Relaxed crystal structures

Mn5MoO13 (P-3), relaxed in r2SCAN+U+rVV10:
{"group": "P-3", "cell": {"a": 10.071, "c": 5.368}, "sites": [["Mn", "1a", 0, 0, 0], ["Mn", "3e", 0.5, 0, 0], ["Mn", "6g", 0.329, 0.1666, -0.0119], ["Mo", "2d", "1/3", "2/3", 0.1628], ["O", "2d", "1/3", "2/3", 0.4737], ["O", "6g", 0.1678, 0.0063, 0.1752], ["O", "6g", 0.672, 0.0059, 0.1793], ["O", "6g", 0.5286, 0.6637, 0.2094], ["O", "6g", 0.8181, 0.3292, 0.1089]]}

Mn2(SeO3)3(SeO4) (P-3), relaxed in r2SCAN+U+rVV10:
{"group": "P-3", "cell": {"a": 10.685, "c": 4.928}, "sites": [["Mn", "1a", 0, 0, 0], ["Mn", "3e", 0.5, 0, 0], ["Se", "2d", "2/3", "1/3", 0.3478], ["Se", "6g", 0.169, 0.3363, 0.0494], ["O", "2d", "2/3", "1/3", 0.6682], ["O", "6g", 0.0798, 0.1721, 0.2173], ["O", "6g", 0.5669, 0.1639, 0.2377], ["O", "6g", 0.0749, 0.6691, 0.221], ["O", "6g", 0.581, 0.6699, 0.2177]]}

Mn13V2O30 (R-3), relaxed in r2SCAN+U+rVV10:
{"group": "R-3", "cell": {"a": 7.532, "c": 32.843}, "sites": [["Mn", "3a", 0, 0, 0], ["Mn", "18f", 0.4254, 0.1454, 0.0666], ["Mn", "18f", 0.5721, 0.8603, 0.0666], ["V", "6c", 0, 0, 0.1174], ["O", "6c", 0, 0, 0.1651], ["O", "18f", 0.2479, 0.1979, 0.0367], ["O", "18f", 0.5256, 0.6205, 0.0384], ["O", "6c", "2/3", "1/3", 0.0382], ["O", "18f", 0.7518, 0.8012, 0.1006], ["O", "18f", 0.4732, 0.3786, 0.096], ["O", "6c", "1/3", "2/3", 0.0958]]}

Mn23V2O50 (R-3), relaxed in r2SCAN+U+rVV10:
{"group": "R-3", "cell": {"a": 9.883, "c": 32.572}, "sites": [["Mn", "3a", 0, 0, 0], ["Mn", "18f", 0.3314, 0.1678, 0.067], ["Mn", "18f", 0.6685, 0.8364, 0.0672], ["Mn", "18f", 0.4984, -0.0001, 0.0681], ["Mn", "6c", "1/3", "2/3", 0.0683], ["Mn", "6c", "2/3", "1/3", 0.0685], ["V", "6c", 0, 0, 0.1181], ["O", "6c", 0, 0, 0.166], ["O", "18f", 0.1738, 0, 0.1014], ["O", "18f", 0.6678, 0.0002, 0.0971], ["O", "18f", 0.4996, 0.6662, 0.0971], ["O", "18f", 0.8341, 0.3337, 0.0969], ["O", "18f", 0.8265, -0.0002, 0.0373], ["O", "18f", 0.3314, -0.0003, 0.0389], ["O", "18f", 0.4995, 0.3327, 0.0388], ["O", "18f", 0.1668, 0.6675, 0.0388]]}

Mn23O42(AsO4)2 (R-3), relaxed in r2SCAN+U+rVV10:
{"group": "R-3", "cell": {"a": 9.869, "c": 33.098}, "sites": [["Mn", "3a", 0, 0, 0], ["Mn", "18f", 0.3311, 0.1691, 0.0664], ["Mn", "18f", 0.6689, 0.8383, 0.0664], ["Mn", "18f", 0.4969, 0, 0.0679], ["Mn", "6c", "1/3", "2/3", 0.0683], ["Mn", "6c", "2/3", "1/3", 0.069], ["As", "6c", 0, 0, 0.1202], ["O", "6c", 0, 0, 0.1684], ["O", "18f", 0.1644, -0.0001, 0.0993], ["O", "18f", 0.6673, 0, 0.0961], ["O", "18f", 0.5013, 0.6677, 0.0964], ["O", "18f", 0.8351, 0.3322, 0.0963], ["O", "18f", 0.8228, -0.0002, 0.0362], ["O", "18f", 0.3302, -0.0003, 0.039], ["O", "18f", 0.5009, 0.3334, 0.0392], ["O", "18f", 0.1671, 0.6668, 0.0389]]}
